Relaxed structures: Fm-3m Cu(100) on I4/mcm AgAuF4(100)

10 cells of Cu(100) on 1 of AgAuF4(100), with [01-3] along [010]; the film is strained by −0.4% and −4.3% in the plane and +3.0% along its normal. The learned potential PET-MAD placed the film on the substrate, for up to three pairs of terminations. DFT then relaxed up to 6 Å on each side of the interface, with the rest of the substrate held and the rest of the film rigid, and the same atoms of each slab alone.

The interface (Ag16Au16Cu70F64), relaxed in r2SCAN+rVV10:
166
Lattice="5.6233 0 0 0 10.8029 0 0 0 48" pbc="T T F"
F 4.431 1.355 6.907
F 1.191 4.026 6.91
F 1.2 6.756 6.906
F 4.446 9.42 6.91
Au 0.156 5.396 7.8
Au 5.474 10.796 7.799
Ag 2.811 2.695 7.88
Ag 2.811 8.097 7.889
F 0.91 1.361 8.707
F 4.703 4.039 8.709
F 4.717 6.763 8.708
F 0.927 9.444 8.713
F 3.752 1.381 9.761
F 1.873 4.013 9.762
F 1.869 6.78 9.763
F 3.756 9.418 9.766
Au 2.776 0 10.729
Ag 5.623 2.698 10.673
Au 2.847 5.399 10.728
Ag 0.002 8.1 10.671
F 1.805 1.383 11.696
F 3.823 4.02 11.697
F 3.82 6.782 11.695
F 1.8 9.424 11.699
F 4.64 1.384 12.598
F 0.983 4.018 12.598
F 0.983 6.785 12.598
F 4.64 9.419 12.598
Au 0 0 13.581
Ag 2.812 2.701 13.581
Au 0 5.401 13.581
Ag 2.812 8.102 13.581
F 0.983 1.384 14.564
F 4.64 4.018 14.564
F 4.64 6.785 14.564
F 0.983 9.419 14.564
F 3.795 1.384 15.409
F 1.828 4.018 15.409
F 1.828 6.785 15.409
F 3.795 9.419 15.409
Au 2.812 0 16.393
Ag 0 2.701 16.393
Au 2.812 5.401 16.393
Ag 0 8.102 16.393
F 1.828 1.384 17.376
F 3.795 4.018 17.376
F 3.795 6.785 17.376
F 1.828 9.419 17.376
F 4.64 1.384 18.221
F 0.983 4.018 18.221
F 0.983 6.785 18.221
F 4.64 9.419 18.221
Au 0 0 19.204
Ag 2.812 2.701 19.204
Au 0 5.401 19.204
Ag 2.812 8.102 19.204
F 0.983 1.384 20.188
F 4.64 4.018 20.188
F 4.64 6.785 20.188
F 0.983 9.419 20.188
F 3.795 1.384 21.033
F 1.828 4.018 21.033
F 1.828 6.785 21.033
F 3.795 9.419 21.033
Au 2.812 0 22.016
Ag 0 2.701 22.016
Au 2.812 5.401 22.016
Ag 0 8.102 22.016
F 1.828 1.384 22.999
F 3.795 4.018 22.999
F 3.795 6.785 22.999
F 1.828 9.419 22.999
F 4.662 1.363 23.789
F 0.959 6.73 23.805
F 4.642 9.419 23.909
F 0.999 3.978 23.968
Au 5.614 0.028 24.839
Ag 2.846 2.675 24.876
Au 0.003 5.402 24.866
Ag 2.816 8.146 24.89
F 0.963 1.449 25.76
F 4.677 6.823 25.786
F 4.636 4.065 25.891
F 0.96 9.495 25.869
F 1.879 6.59 26.371
F 3.741 1.312 26.522
F 3.609 9.181 26.916
Ag 5.388 2.5 27.539
Ag 5.552 8.22 27.582
Au 4.177 0.027 28.276
Au 2.207 6.82 28.371
F 1.742 1.609 28.822
F 0.757 4.147 28.81
F 4.801 6.261 28.751
F 3.488 3.724 28.925
F 1.442 9.814 28.871
Cu 0.357 0.781 30.04
Cu 3.826 1.883 30.048
Cu 2.699 5.138 30.219
Cu 0.505 6.236 30.222
Cu 3.83 7.3 30.225
Cu 4.933 9.41 30.198
Cu 1.582 2.97 30.25
Cu 4.967 4.083 30.251
Cu 1.581 8.363 30.256
Cu 2.703 10.527 30.277
Cu 4.381 0.294 31.961
Cu 2.121 1.363 32.02
Cu 5.508 2.41 31.994
Cu 3.284 3.495 32.036
Cu 1.022 4.567 32.047
Cu 2.139 6.74 32.016
Cu 5.506 7.84 32.049
Cu 3.269 8.905 32.048
Cu 0.994 10.015 32.044
Cu 4.404 5.664 32.059
Cu 2.701 10.538 33.849
Cu 0.441 0.815 33.862
Cu 3.83 1.88 33.861
Cu 1.584 2.962 33.873
Cu 4.954 4.035 33.875
Cu 2.704 5.13 33.867
Cu 0.456 6.207 33.872
Cu 3.823 7.289 33.873
Cu 1.576 8.371 33.869
Cu 4.944 9.464 33.869
Cu 4.388 0.268 35.699
Cu 2.139 1.348 35.699
Cu 5.513 2.428 35.699
Cu 3.264 3.509 35.699
Cu 1.014 4.589 35.699
Cu 4.388 5.669 35.699
Cu 2.139 6.749 35.699
Cu 5.513 7.83 35.699
Cu 3.264 8.91 35.699
Cu 1.014 9.99 35.699
Cu 0.453 0.808 37.509
Cu 3.827 1.889 37.509
Cu 1.577 2.969 37.509
Cu 4.952 4.049 37.509
Cu 2.702 5.13 37.509
Cu 0.453 6.21 37.509
Cu 3.827 7.29 37.509
Cu 1.577 8.37 37.509
Cu 4.952 9.451 37.509
Cu 2.702 10.531 37.509
Cu 4.386 0.266 39.335
Cu 2.137 1.347 39.335
Cu 5.511 2.427 39.335
Cu 3.262 3.507 39.335
Cu 1.012 4.587 39.335
Cu 4.386 5.668 39.335
Cu 2.137 6.748 39.335
Cu 5.511 7.828 39.335
Cu 3.262 8.909 39.335
Cu 1.012 9.989 39.335
Cu 0.451 0.805 41.111
Cu 3.825 1.886 41.111
Cu 1.575 2.966 41.111
Cu 4.949 4.046 41.111
Cu 2.7 5.127 41.111
Cu 0.451 6.207 41.111
Cu 3.825 7.287 41.111
Cu 1.575 8.367 41.111
Cu 4.949 9.448 41.111
Cu 2.7 10.528 41.111

The strained slab of Fm-3m Cu(100) alone (Cu70), relaxed in r2SCAN+rVV10:
70
Lattice="5.6233 0 0 0 10.8029 0 0 0 24" pbc="T T F"
Cu 0.456 0.811 6.543
Cu 3.829 1.888 6.544
Cu 1.581 2.972 6.544
Cu 4.953 4.05 6.544
Cu 2.704 5.134 6.544
Cu 0.453 6.211 6.544
Cu 3.828 7.295 6.543
Cu 1.578 8.372 6.543
Cu 4.953 9.455 6.543
Cu 2.704 10.531 6.544
Cu 4.391 0.271 8.334
Cu 2.142 1.35 8.333
Cu 5.516 2.431 8.333
Cu 3.266 3.511 8.332
Cu 1.017 4.592 8.332
Cu 4.39 5.673 8.332
Cu 2.14 6.753 8.332
Cu 5.515 7.833 8.332
Cu 3.266 8.913 8.333
Cu 1.017 9.993 8.333
Cu 0.455 0.812 10.169
Cu 3.829 1.892 10.169
Cu 1.579 2.972 10.168
Cu 4.953 4.052 10.168
Cu 2.704 5.133 10.168
Cu 0.455 6.213 10.168
Cu 3.828 7.293 10.168
Cu 1.579 8.373 10.168
Cu 4.954 9.453 10.169
Cu 2.704 10.534 10.169
Cu 4.392 0.271 12.002
Cu 2.142 1.352 12.002
Cu 5.516 2.432 12.002
Cu 3.267 3.512 12.002
Cu 1.018 4.593 12.002
Cu 4.392 5.673 12.002
Cu 2.142 6.753 12.002
Cu 5.516 7.833 12.002
Cu 3.267 8.914 12.002
Cu 1.018 9.994 12.002
Cu 0.456 0.812 13.813
Cu 3.83 1.892 13.813
Cu 1.581 2.973 13.813
Cu 4.955 4.053 13.813
Cu 2.705 5.133 13.813
Cu 0.456 6.214 13.813
Cu 3.83 7.294 13.813
Cu 1.581 8.374 13.813
Cu 4.955 9.454 13.813
Cu 2.705 10.535 13.813
Cu 4.389 0.27 15.638
Cu 2.14 1.35 15.638
Cu 5.514 2.43 15.638
Cu 3.265 3.511 15.638
Cu 1.016 4.591 15.638
Cu 4.389 5.671 15.638
Cu 2.14 6.752 15.638
Cu 5.514 7.832 15.638
Cu 3.265 8.912 15.638
Cu 1.016 9.993 15.638
Cu 0.454 0.809 17.414
Cu 3.828 1.89 17.414
Cu 1.579 2.97 17.414
Cu 4.953 4.05 17.414
Cu 2.703 5.13 17.414
Cu 0.454 6.211 17.414
Cu 3.828 7.291 17.414
Cu 1.579 8.371 17.414
Cu 4.953 9.452 17.414
Cu 2.703 10.532 17.414
